Relaxed structures from a DFT study of an adlayer of atomic Cl on Si-terminated TiSi(210) (axes b < c < a)

They can include metastable forms and reference structures, such as a clean host or a free molecule. Learned potentials proposed many of the starting structures, and made any amorphous part.

A slab (Cl10Si32Ti32), relaxed in rev-vdW-DF2 with the first 36 atoms held:
74
Lattice="10.9641 0 0 -4.5495 8.8918 0 0 0 25" pbc="T T F"
Si -0.157 1.901 6
Si 4.657 3.206 6
Si -2.432 6.347 6
Si 2.382 7.652 6
Ti 2.087 3.151 6.142
Ti 6.984 4.295 6.142
Ti -0.188 7.597 6.142
Ti 4.709 8.741 6.142
Ti 1.447 0.019 6.636
Ti 6.344 1.162 6.636
Ti -0.828 4.465 6.636
Ti 4.069 5.608 6.636
Si 3.774 1.107 6.778
Si 8.588 2.413 6.778
Si 1.499 5.553 6.778
Si 6.313 6.859 6.778
Si 8.401 0.67 8.426
Si 2.251 1.975 8.426
Si 6.126 5.116 8.426
Si -0.024 6.421 8.426
Ti -0.319 1.92 8.568
Ti 4.578 3.064 8.568
Ti -2.594 6.366 8.568
Ti 2.303 7.51 8.568
Ti 7.73 3.234 9.062
Ti 1.663 4.377 9.062
Ti 5.455 7.68 9.062
Ti -0.612 8.823 9.062
Si 6.182 1.181 9.204
Si -0.907 4.322 9.204
Si 3.907 5.627 9.204
Si -3.182 8.768 9.204
Si -0.155 0.744 10.852
Si 3.72 3.885 10.852
Si -2.43 5.19 10.852
Si 1.445 8.331 10.852
Ti 8.248 0.694 10.979
Ti 2.172 1.834 10.98
Ti 5.962 5.144 11.01
Ti -0.084 6.257 10.982
Ti 5.325 2.022 11.409
Ti -0.743 3.151 11.487
Ti 3.047 6.429 11.521
Ti -3.029 7.616 11.489
Si -0.761 8.859 11.59
Si 7.655 3.12 11.657
Si 1.506 4.364 11.659
Si 5.374 7.523 11.677
Si -0.952 7.157 13.182
Ti -0.204 0.552 13.325
Si 1.268 2.592 13.298
Si 6.123 3.966 13.336
Si 3.852 8.456 13.29
Ti 1.3 8.287 13.445
Ti 3.508 3.853 13.457
Ti -2.438 5.027 13.672
Ti 3.022 0.842 13.892
Ti 0.61 5.263 13.875
Si 5.412 1.799 13.956
Ti 7.881 1.958 13.956
Ti 5.657 6.459 14.109
Si 3.017 6.415 14.161
Si -3.018 7.656 14.153
Si -0.804 2.88 14.449
Cl 2.067 4.495 15.545
Cl 6.041 8.518 15.549
Cl 4.128 2.361 15.635
Cl -0.999 5.507 15.648
Cl 6.903 5.13 15.77
Cl 1.153 8.041 15.781
Cl -2.014 8.523 15.944
Cl 4.016 6.551 16.077
Cl 7.692 1.746 16.176
Cl -0.154 2.62 16.479

A slab (Cl10Si32Ti32), relaxed in rev-vdW-DF2 with the first 36 atoms held:
74
Lattice="10.9641 0 0 -4.5495 8.8918 0 0 0 25" pbc="T T F"
Si -0.157 1.901 6
Si 4.657 3.206 6
Si -2.432 6.347 6
Si 2.382 7.652 6
Ti 2.087 3.151 6.142
Ti 6.984 4.295 6.142
Ti -0.188 7.597 6.142
Ti 4.709 8.741 6.142
Ti 1.447 0.019 6.636
Ti 6.344 1.162 6.636
Ti -0.828 4.465 6.636
Ti 4.069 5.608 6.636
Si 3.774 1.107 6.778
Si 8.588 2.413 6.778
Si 1.499 5.553 6.778
Si 6.313 6.859 6.778
Si 8.401 0.67 8.426
Si 2.251 1.975 8.426
Si 6.126 5.116 8.426
Si -0.024 6.421 8.426
Ti -0.319 1.92 8.568
Ti 4.578 3.064 8.568
Ti -2.594 6.366 8.568
Ti 2.303 7.51 8.568
Ti 7.73 3.234 9.062
Ti 1.663 4.377 9.062
Ti 5.455 7.68 9.062
Ti -0.612 8.823 9.062
Si 6.182 1.181 9.204
Si -0.907 4.322 9.204
Si 3.907 5.627 9.204
Si -3.182 8.768 9.204
Si -0.155 0.744 10.852
Si 3.72 3.885 10.852
Si -2.43 5.19 10.852
Si 1.445 8.331 10.852
Ti 8.249 0.675 11.004
Ti 2.159 1.852 10.994
Ti 5.972 5.137 10.998
Ti -0.087 6.273 10.977
Ti -0.722 3.129 11.43
Ti 5.313 2.007 11.454
Ti 3.061 6.458 11.495
Ti -3.027 7.606 11.511
Si -0.772 8.853 11.596
Si 7.67 3.082 11.668
Si 1.512 4.409 11.711
Si 5.384 7.538 11.693
Si -0.936 7.143 13.203
Ti 3.611 3.833 13.304
Si 6.141 3.886 13.286
Si 1.332 2.671 13.365
Ti 1.301 8.278 13.38
Si 3.849 8.39 13.354
Ti -0.243 0.605 13.454
Ti -2.563 5.138 13.609
Ti 3.042 0.864 13.882
Si -0.878 3.299 13.957
Ti 5.654 6.32 14.021
Si 5.418 1.748 14.089
Ti 7.919 1.919 14.103
Si 3.046 6.196 14.119
Si -2.99 7.698 14.191
Ti 0.706 5.279 14.252
Cl 3.969 2.679 15.507
Cl 6.816 4.894 15.646
Cl 1.135 7.456 15.634
Cl 6.23 8.083 15.636
Cl -0.996 2.001 15.663
Cl -1.264 5.443 15.743
Cl -1.837 8.681 16.004
Cl 4.003 6.196 16.057
Cl 7.007 1.538 16.252
Cl 1.442 4.195 16.253

A slab (Cl12Si32Ti32), relaxed in rev-vdW-DF2 with the first 36 atoms held:
76
Lattice="10.9641 0 0 -4.5495 8.8918 0 0 0 25" pbc="T T F"
Si -0.157 1.901 6
Si 4.657 3.206 6
Si -2.432 6.347 6
Si 2.382 7.652 6
Ti 2.087 3.151 6.142
Ti 6.984 4.295 6.142
Ti -0.188 7.597 6.142
Ti 4.709 8.741 6.142
Ti 1.447 0.019 6.636
Ti 6.344 1.162 6.636
Ti -0.828 4.465 6.636
Ti 4.069 5.608 6.636
Si 3.774 1.107 6.778
Si 8.588 2.413 6.778
Si 1.499 5.553 6.778
Si 6.313 6.859 6.778
Si 8.401 0.67 8.426
Si 2.251 1.975 8.426
Si 6.126 5.116 8.426
Si -0.024 6.421 8.426
Ti -0.319 1.92 8.568
Ti 4.578 3.064 8.568
Ti -2.594 6.366 8.568
Ti 2.303 7.51 8.568
Ti 7.73 3.234 9.062
Ti 1.663 4.377 9.062
Ti 5.455 7.68 9.062
Ti -0.612 8.823 9.062
Si 6.182 1.181 9.204
Si -0.907 4.322 9.204
Si 3.907 5.627 9.204
Si -3.182 8.768 9.204
Si -0.155 0.744 10.852
Si 3.72 3.885 10.852
Si -2.43 5.19 10.852
Si 1.445 8.331 10.852
Ti 8.242 0.715 10.986
Ti 2.197 1.817 10.986
Ti 5.967 5.16 10.986
Ti -0.078 6.263 10.986
Ti 5.318 1.987 11.541
Ti -0.757 3.152 11.541
Ti 3.043 6.433 11.54
Ti -3.032 7.598 11.544
Si 7.643 3.103 11.653
Si 1.507 4.38 11.653
Si 5.367 7.549 11.652
Si -0.768 8.826 11.653
Si 1.381 2.607 13.282
Si 6.13 4.037 13.281
Si -0.893 7.053 13.282
Si 3.855 8.483 13.281
Ti -0.117 0.558 13.358
Ti 3.59 4.028 13.363
Ti -2.392 5.004 13.36
Ti 1.315 8.473 13.362
Ti 3.057 0.757 13.991
Ti 7.883 2.034 13.992
Ti 0.782 5.203 13.991
Ti 5.607 6.48 13.99
Si 5.246 2.184 14.422
Si -0.643 2.976 14.415
Si 2.971 6.631 14.422
Si -2.919 7.423 14.416
Cl 8.175 4.098 15.472
Cl 2.625 4.233 15.475
Cl 5.903 8.544 15.471
Cl 0.35 8.679 15.475
Cl 7.925 1.137 16.038
Cl 2.353 1.314 16.038
Cl 5.649 5.585 16.037
Cl 0.079 5.76 16.038
Cl 5.253 2.645 16.485
Cl -0.262 2.713 16.478
Cl 2.978 7.092 16.485
Cl -2.539 7.161 16.479

A slab (Cl12Si32Ti32), relaxed in rev-vdW-DF2 with the first 36 atoms held:
76
Lattice="10.9641 0 0 -4.5495 8.8918 0 0 0 25" pbc="T T F"
Si -0.157 1.901 6
Si 4.657 3.206 6
Si -2.432 6.347 6
Si 2.382 7.652 6
Ti 2.087 3.151 6.142
Ti 6.984 4.295 6.142
Ti -0.188 7.597 6.142
Ti 4.709 8.741 6.142
Ti 1.447 0.019 6.636
Ti 6.344 1.162 6.636
Ti -0.828 4.465 6.636
Ti 4.069 5.608 6.636
Si 3.774 1.107 6.778
Si 8.588 2.413 6.778
Si 1.499 5.553 6.778
Si 6.313 6.859 6.778
Si 8.401 0.67 8.426
Si 2.251 1.975 8.426
Si 6.126 5.116 8.426
Si -0.024 6.421 8.426
Ti -0.319 1.92 8.568
Ti 4.578 3.064 8.568
Ti -2.594 6.366 8.568
Ti 2.303 7.51 8.568
Ti 7.73 3.234 9.062
Ti 1.663 4.377 9.062
Ti 5.455 7.68 9.062
Ti -0.612 8.823 9.062
Si 6.182 1.181 9.204
Si -0.907 4.322 9.204
Si 3.907 5.627 9.204
Si -3.182 8.768 9.204
Si -0.155 0.744 10.852
Si 3.72 3.885 10.852
Si -2.43 5.19 10.852
Si 1.445 8.331 10.852
Ti 8.248 0.65 10.974
Ti 2.159 1.838 10.993
Ti 5.971 5.106 11.025
Ti -0.093 6.279 11.035
Ti 5.341 2.02 11.499
Ti -0.713 3.16 11.485
Ti 3.043 6.453 11.484
Ti -3.005 7.606 11.454
Si 7.688 3.053 11.631
Si 5.383 7.541 11.649
Si -0.768 8.864 11.628
Si 1.529 4.42 11.759
Si -1.114 7.204 13.235
Ti -0.238 0.56 13.326
Si 1.26 2.594 13.31
Si 3.805 8.347 13.312
Si 6.276 3.907 13.365
Ti -2.307 4.869 13.4
Ti 1.212 8.313 13.387
Ti 3.553 3.788 13.604
Si 4.6 6.054 13.57
Si 6.848 6.598 13.598
Ti 2.876 0.678 14.039
Ti 7.864 1.821 13.963
Ti 0.6 5.318 14.044
Si 5.194 1.787 14.172
Si -0.805 2.938 14.42
Cl -3.904 8.334 15.212
Cl 1.389 7.315 15.445
Cl 2.292 4.485 15.524
Cl -1.434 5.649 15.566
Cl 5.012 3.263 15.825
Cl 7.785 1.406 16.16
Cl 3.223 0.692 16.268
Cl -0.214 2.708 16.451
Cl 4.546 6.766 17.124
Cl 7.297 4.787 18.193
Ti 6.021 6.475 18.718
Cl -3.732 8.275 18.898
Cl 4.989 6.067 20.592

A slab (Cl12Si32Ti32), relaxed in rev-vdW-DF2 with the first 36 atoms held:
76
Lattice="10.9641 0 0 -4.5495 8.8918 0 0 0 25" pbc="T T F"
Si -0.157 1.901 6
Si 4.657 3.206 6
Si -2.432 6.347 6
Si 2.382 7.652 6
Ti 2.087 3.151 6.142
Ti 6.984 4.295 6.142
Ti -0.188 7.597 6.142
Ti 4.709 8.741 6.142
Ti 1.447 0.019 6.636
Ti 6.344 1.162 6.636
Ti -0.828 4.465 6.636
Ti 4.069 5.608 6.636
Si 3.774 1.107 6.778
Si 8.588 2.413 6.778
Si 1.499 5.553 6.778
Si 6.313 6.859 6.778
Si 8.401 0.67 8.426
Si 2.251 1.975 8.426
Si 6.126 5.116 8.426
Si -0.024 6.421 8.426
Ti -0.319 1.92 8.568
Ti 4.578 3.064 8.568
Ti -2.594 6.366 8.568
Ti 2.303 7.51 8.568
Ti 7.73 3.234 9.062
Ti 1.663 4.377 9.062
Ti 5.455 7.68 9.062
Ti -0.612 8.823 9.062
Si 6.182 1.181 9.204
Si -0.907 4.322 9.204
Si 3.907 5.627 9.204
Si -3.182 8.768 9.204
Si -0.155 0.744 10.852
Si 3.72 3.885 10.852
Si -2.43 5.19 10.852
Si 1.445 8.331 10.852
Ti 8.249 0.674 10.998
Ti 2.147 1.868 11.035
Ti 5.974 5.12 10.998
Ti -0.128 6.314 11.035
Ti 5.327 2.008 11.498
Ti -0.719 3.138 11.494
Ti 3.052 6.454 11.498
Ti -2.994 7.584 11.494
Si 7.693 3.066 11.694
Si 1.498 4.443 11.654
Si 5.419 7.511 11.694
Si -0.777 8.889 11.654
Si 1.345 2.796 13.343
Ti 3.614 3.896 13.291
Si 6.142 3.893 13.265
Si -0.93 7.242 13.343
Ti 1.339 8.342 13.291
Si 3.868 8.339 13.265
Ti -0.211 0.654 13.419
Ti -2.486 5.1 13.419
Ti 8.015 1.883 14.127
Ti 5.741 6.329 14.127
Ti 3.065 0.838 14.157
Si -0.839 3.263 14.18
Ti 0.79 5.284 14.157
Si -3.113 7.709 14.18
Si 5.45 1.78 14.25
Si 3.175 6.226 14.25
Cl 9.289 0.163 15.421
Cl 7.014 4.609 15.422
Cl 1.094 1.439 15.465
Cl 3.894 2.947 15.49
Cl -1.181 5.885 15.465
Cl 1.619 7.393 15.49
Cl 6.606 1.585 16.188
Cl -1.487 2.949 16.22
Cl 4.332 6.031 16.188
Cl -3.762 7.395 16.22
Cl 3.654 0.016 16.319
Cl 1.379 4.462 16.319

A slab (Cl12Si32Ti32), relaxed in rev-vdW-DF2 with the first 36 atoms held:
76
Lattice="10.9641 0 0 -4.5495 8.8918 0 0 0 25" pbc="T T F"
Si -0.157 1.901 6
Si 4.657 3.206 6
Si -2.432 6.347 6
Si 2.382 7.652 6
Ti 2.087 3.151 6.142
Ti 6.984 4.295 6.142
Ti -0.188 7.597 6.142
Ti 4.709 8.741 6.142
Ti 1.447 0.019 6.636
Ti 6.344 1.162 6.636
Ti -0.828 4.465 6.636
Ti 4.069 5.608 6.636
Si 3.774 1.107 6.778
Si 8.588 2.413 6.778
Si 1.499 5.553 6.778
Si 6.313 6.859 6.778
Si 8.401 0.67 8.426
Si 2.251 1.975 8.426
Si 6.126 5.116 8.426
Si -0.024 6.421 8.426
Ti -0.319 1.92 8.568
Ti 4.578 3.064 8.568
Ti -2.594 6.366 8.568
Ti 2.303 7.51 8.568
Ti 7.73 3.234 9.062
Ti 1.663 4.377 9.062
Ti 5.455 7.68 9.062
Ti -0.612 8.823 9.062
Si 6.182 1.181 9.204
Si -0.907 4.322 9.204
Si 3.907 5.627 9.204
Si -3.182 8.768 9.204
Si -0.155 0.744 10.852
Si 3.72 3.885 10.852
Si -2.43 5.19 10.852
Si 1.445 8.331 10.852
Ti 8.231 0.727 10.985
Ti 2.198 1.802 10.989
Ti 5.954 5.152 10.983
Ti -0.09 6.239 10.976
Ti 3.026 6.458 11.384
Ti 5.334 2.013 11.489
Ti -0.772 3.148 11.458
Ti -3 7.614 11.496
Si 7.635 3.118 11.642
Si 1.491 4.372 11.594
Si -0.726 8.822 11.611
Si 5.398 7.534 11.664
Si 1.26 2.646 13.185
Si -0.896 7.101 13.235
Si 3.865 8.446 13.201
Si 6.069 4.004 13.278
Ti 3.497 3.902 13.36
Ti -0.075 0.48 13.517
Ti -2.341 4.905 13.513
Ti 3.04 0.723 13.831
Ti 1.302 8.524 13.837
Ti 7.804 2.009 13.892
Ti 0.835 5.174 13.92
Si 3.152 6.352 13.9
Ti 5.591 6.472 14.135
Si -0.745 2.831 14.42
Si -2.941 7.26 14.407
Si 5.071 2.229 14.463
Cl 1.536 1.08 15.51
Cl 7.66 3.822 15.51
Cl 2.354 3.966 15.503
Cl -0.767 5.428 15.564
Cl 1.935 6.813 15.606
Cl 5.446 8.431 15.551
Cl -0.276 8.698 15.692
Cl 7.298 0.719 15.767
Cl 5.13 5.582 16.177
Cl -0.681 2.645 16.574
Cl 4.979 2.576 16.563
Cl -2.901 7.148 16.551

A slab (Cl13Si32Ti32), relaxed in rev-vdW-DF2 with the first 36 atoms held:
77
Lattice="10.9641 0 0 -4.5495 8.8918 0 0 0 25" pbc="T T F"
Si -0.157 1.901 6
Si 4.657 3.206 6
Si -2.432 6.347 6
Si 2.382 7.652 6
Ti 2.087 3.151 6.142
Ti 6.984 4.295 6.142
Ti -0.188 7.597 6.142
Ti 4.709 8.741 6.142
Ti 1.447 0.019 6.636
Ti 6.344 1.162 6.636
Ti -0.828 4.465 6.636
Ti 4.069 5.608 6.636
Si 3.774 1.107 6.778
Si 8.588 2.413 6.778
Si 1.499 5.553 6.778
Si 6.313 6.859 6.778
Si 8.401 0.67 8.426
Si 2.251 1.975 8.426
Si 6.126 5.116 8.426
Si -0.024 6.421 8.426
Ti -0.319 1.92 8.568
Ti 4.578 3.064 8.568
Ti -2.594 6.366 8.568
Ti 2.303 7.51 8.568
Ti 7.73 3.234 9.062
Ti 1.663 4.377 9.062
Ti 5.455 7.68 9.062
Ti -0.612 8.823 9.062
Si 6.182 1.181 9.204
Si -0.907 4.322 9.204
Si 3.907 5.627 9.204
Si -3.182 8.768 9.204
Si -0.155 0.744 10.852
Si 3.72 3.885 10.852
Si -2.43 5.19 10.852
Si 1.445 8.331 10.852
Ti 8.241 0.683 11.031
Ti 2.153 1.858 11.008
Ti 5.957 5.14 10.999
Ti -0.096 6.29 11.003
Ti 3.091 6.48 11.425
Ti 5.326 1.988 11.454
Ti -0.78 3.131 11.463
Ti -3.005 7.602 11.469
Si 5.42 7.539 11.639
Si -0.786 8.865 11.631
Si 7.64 3.085 11.652
Si 1.475 4.383 11.653
Si 6.094 3.881 13.226
Si 3.846 8.202 13.238
Si 1.198 2.584 13.263
Si -0.858 7.125 13.287
Ti 1.276 8.458 13.348
Ti 10.624 0.5 13.503
Ti 3.476 3.915 13.546
Ti -2.597 5.152 13.476
Si 1.645 5.949 13.479
Ti 2.966 0.871 13.947
Ti 5.727 6.365 13.931
Ti 7.798 1.803 13.981
Si -0.913 3.344 14.015
Si 5.22 1.91 14.203
Si -2.981 7.68 14.164
Cl -0.532 4.963 15.428
Cl 4.007 5.478 15.354
Cl 2.583 8.522 15.392
Cl 9.637 1.949 15.668
Cl 2.631 2.689 15.654
Cl 7.269 5.241 15.665
Cl 5.934 8.057 15.679
Cl -1.93 8.341 16.032
Cl 6.2 2.397 16.1
Cl 1.774 5.844 18.043
Cl 4.866 0.115 18.731
Cl -1.671 6.046 18.887
Ti 0.304 6.892 19.267
Cl 0.81 6.664 21.374

A slab (Cl13Si32Ti32), relaxed in rev-vdW-DF2 with the first 36 atoms held:
77
Lattice="10.9641 0 0 -4.5495 8.8918 0 0 0 25" pbc="T T F"
Si -0.157 1.901 6
Si 4.657 3.206 6
Si -2.432 6.347 6
Si 2.382 7.652 6
Ti 2.087 3.151 6.142
Ti 6.984 4.295 6.142
Ti -0.188 7.597 6.142
Ti 4.709 8.741 6.142
Ti 1.447 0.019 6.636
Ti 6.344 1.162 6.636
Ti -0.828 4.465 6.636
Ti 4.069 5.608 6.636
Si 3.774 1.107 6.778
Si 8.588 2.413 6.778
Si 1.499 5.553 6.778
Si 6.313 6.859 6.778
Si 8.401 0.67 8.426
Si 2.251 1.975 8.426
Si 6.126 5.116 8.426
Si -0.024 6.421 8.426
Ti -0.319 1.92 8.568
Ti 4.578 3.064 8.568
Ti -2.594 6.366 8.568
Ti 2.303 7.51 8.568
Ti 7.73 3.234 9.062
Ti 1.663 4.377 9.062
Ti 5.455 7.68 9.062
Ti -0.612 8.823 9.062
Si 6.182 1.181 9.204
Si -0.907 4.322 9.204
Si 3.907 5.627 9.204
Si -3.182 8.768 9.204
Si -0.155 0.744 10.852
Si 3.72 3.885 10.852
Si -2.43 5.19 10.852
Si 1.445 8.331 10.852
Ti 8.232 0.673 11.004
Ti 2.189 1.825 10.968
Ti 5.959 5.141 10.988
Ti -0.122 6.269 11.04
Ti 5.325 2.009 11.488
Ti -0.779 3.12 11.531
Ti 3.04 6.436 11.465
Ti -3.001 7.607 11.5
Si 7.636 3.099 11.587
Si 1.474 4.386 11.633
Si -0.738 8.842 11.579
Si 5.402 7.522 11.652
Si 1.354 2.667 13.206
Si 6.168 3.997 13.233
Ti -0.211 0.62 13.302
Si -1.07 7.221 13.271
Si 3.91 8.372 13.268
Ti 3.576 3.823 13.431
Ti -2.459 4.992 13.641
Ti 1.28 8.505 13.672
Ti 3.148 0.888 13.773
Ti 7.864 1.936 13.772
Si 3.016 6.268 13.948
Ti 0.605 5.178 14.043
Ti 5.556 6.589 14.187
Si -0.691 3.029 14.25
Si 5.366 2.216 14.427
Si -3.15 8.053 14.528
Cl -1.169 6.069 15.408
Cl 2.63 2.417 15.468
Cl 4.073 4.993 15.495
Cl 1.717 6.793 15.547
Cl 4.417 0.051 15.631
Cl 7.41 0.52 15.552
Cl -0.29 1.337 15.607
Cl 8.545 3.292 15.641
Cl 7 5.516 15.62
Cl 5.003 7.591 16.324
Cl 0.657 4.214 16.42
Cl 5.582 2.71 16.527
Cl -2.864 8.206 16.657

A slab (Cl13Si32Ti32), relaxed in rev-vdW-DF2 with the first 36 atoms held:
77
Lattice="10.9641 0 0 -4.5495 8.8918 0 0 0 25" pbc="T T F"
Si -0.157 1.901 6
Si 4.657 3.206 6
Si -2.432 6.347 6
Si 2.382 7.652 6
Ti 2.087 3.151 6.142
Ti 6.984 4.295 6.142
Ti -0.188 7.597 6.142
Ti 4.709 8.741 6.142
Ti 1.447 0.019 6.636
Ti 6.344 1.162 6.636
Ti -0.828 4.465 6.636
Ti 4.069 5.608 6.636
Si 3.774 1.107 6.778
Si 8.588 2.413 6.778
Si 1.499 5.553 6.778
Si 6.313 6.859 6.778
Si 8.401 0.67 8.426
Si 2.251 1.975 8.426
Si 6.126 5.116 8.426
Si -0.024 6.421 8.426
Ti -0.319 1.92 8.568
Ti 4.578 3.064 8.568
Ti -2.594 6.366 8.568
Ti 2.303 7.51 8.568
Ti 7.73 3.234 9.062
Ti 1.663 4.377 9.062
Ti 5.455 7.68 9.062
Ti -0.612 8.823 9.062
Si 6.182 1.181 9.204
Si -0.907 4.322 9.204
Si 3.907 5.627 9.204
Si -3.182 8.768 9.204
Si -0.155 0.744 10.852
Si 3.72 3.885 10.852
Si -2.43 5.19 10.852
Si 1.445 8.331 10.852
Ti 8.221 0.675 11.044
Ti 2.159 1.837 10.973
Ti 5.968 5.135 10.977
Ti -0.094 6.283 10.989
Ti 3.055 6.451 11.485
Ti -3.028 7.608 11.464
Ti 5.302 1.992 11.622
Ti -0.771 3.155 11.623
Si 1.511 4.407 11.551
Si 5.403 7.522 11.64
Si -0.785 8.839 11.582
Si 7.641 3.073 11.664
Si 1.293 2.752 13.178
Si -1 7.131 13.209
Si 6.194 4.044 13.271
Si 3.855 8.245 13.253
Ti 3.556 3.925 13.357
Ti -2.432 5.052 13.373
Ti -0.141 0.54 13.485
Ti 1.212 8.413 13.565
Ti 2.864 0.802 13.751
Ti 0.768 5.242 13.798
Ti 7.834 1.884 14.015
Ti 5.67 6.418 13.977
Si 5.192 2.133 14.259
Si -0.861 3.22 14.38
Si -2.922 7.394 14.439
Si 3.21 6.099 14.589
Cl 1.293 1.305 15.401
Cl 0.459 6.878 15.386
Cl 2.704 8.879 15.41
Cl 5.597 8.27 15.48
Cl 4.274 0.628 15.659
Cl 3.553 3.514 15.678
Cl -2.28 4.822 15.655
Cl 0.605 4.073 15.935
Cl 6.447 2.664 15.964
Cl 5.917 5.532 16.093
Cl 9.318 2.047 16.155
Cl -2.482 7.564 16.553
Cl 3.022 6.292 16.746

A slab (Cl13Si32Ti32), relaxed in rev-vdW-DF2 with the first 36 atoms held:
77
Lattice="10.9641 0 0 -4.5495 8.8918 0 0 0 25" pbc="T T F"
Si -0.157 1.901 6
Si 4.657 3.206 6
Si -2.432 6.347 6
Si 2.382 7.652 6
Ti 2.087 3.151 6.142
Ti 6.984 4.295 6.142
Ti -0.188 7.597 6.142
Ti 4.709 8.741 6.142
Ti 1.447 0.019 6.636
Ti 6.344 1.162 6.636
Ti -0.828 4.465 6.636
Ti 4.069 5.608 6.636
Si 3.774 1.107 6.778
Si 8.588 2.413 6.778
Si 1.499 5.553 6.778
Si 6.313 6.859 6.778
Si 8.401 0.67 8.426
Si 2.251 1.975 8.426
Si 6.126 5.116 8.426
Si -0.024 6.421 8.426
Ti -0.319 1.92 8.568
Ti 4.578 3.064 8.568
Ti -2.594 6.366 8.568
Ti 2.303 7.51 8.568
Ti 7.73 3.234 9.062
Ti 1.663 4.377 9.062
Ti 5.455 7.68 9.062
Ti -0.612 8.823 9.062
Si 6.182 1.181 9.204
Si -0.907 4.322 9.204
Si 3.907 5.627 9.204
Si -3.182 8.768 9.204
Si -0.155 0.744 10.852
Si 3.72 3.885 10.852
Si -2.43 5.19 10.852
Si 1.445 8.331 10.852
Ti 8.238 0.745 10.961
Ti 2.162 1.841 10.983
Ti -0.117 6.301 10.976
Ti 5.968 5.133 11.059
Ti -0.741 3.123 11.44
Ti 5.333 1.995 11.467
Ti 3.077 6.439 11.502
Ti -3.021 7.598 11.465
Si 5.379 7.566 11.575
Si 7.684 3.095 11.748
Si 1.468 4.446 11.701
Si -0.78 8.865 11.66
Si 3.819 8.422 13.122
Ti -0.274 0.665 13.322
Si 1.327 2.681 13.26
Si 6.113 3.879 13.345
Ti 3.557 3.98 13.3
Si -1.077 7.161 13.275
Ti 1.185 8.476 13.641
Ti -2.57 5.178 13.72
Ti 5.52 6.455 13.817
Ti 2.935 0.831 13.963
Si 2.776 6.43 14.123
Ti 8.042 1.995 14.226
Si -0.669 3.491 14.24
Si -3.304 7.808 14.447
Si 5.071 2.184 14.517
Cl 6.488 5.078 15.42
Cl 9.966 0.876 15.471
Cl 2.669 4.428 15.473
Cl 6.99 0.299 15.582
Ti 0.462 5.818 15.581
Cl -0.212 8.2 15.694
Cl 4.206 6.886 15.804
Cl 2.267 1.478 16.016
Cl -1.794 5.675 16.004
Cl 0.061 3.508 16.344
Cl 8.043 2.864 16.422
Cl 5.046 2.547 16.605
Cl -3.684 7.772 16.615
Cl 1.198 6.259 17.641
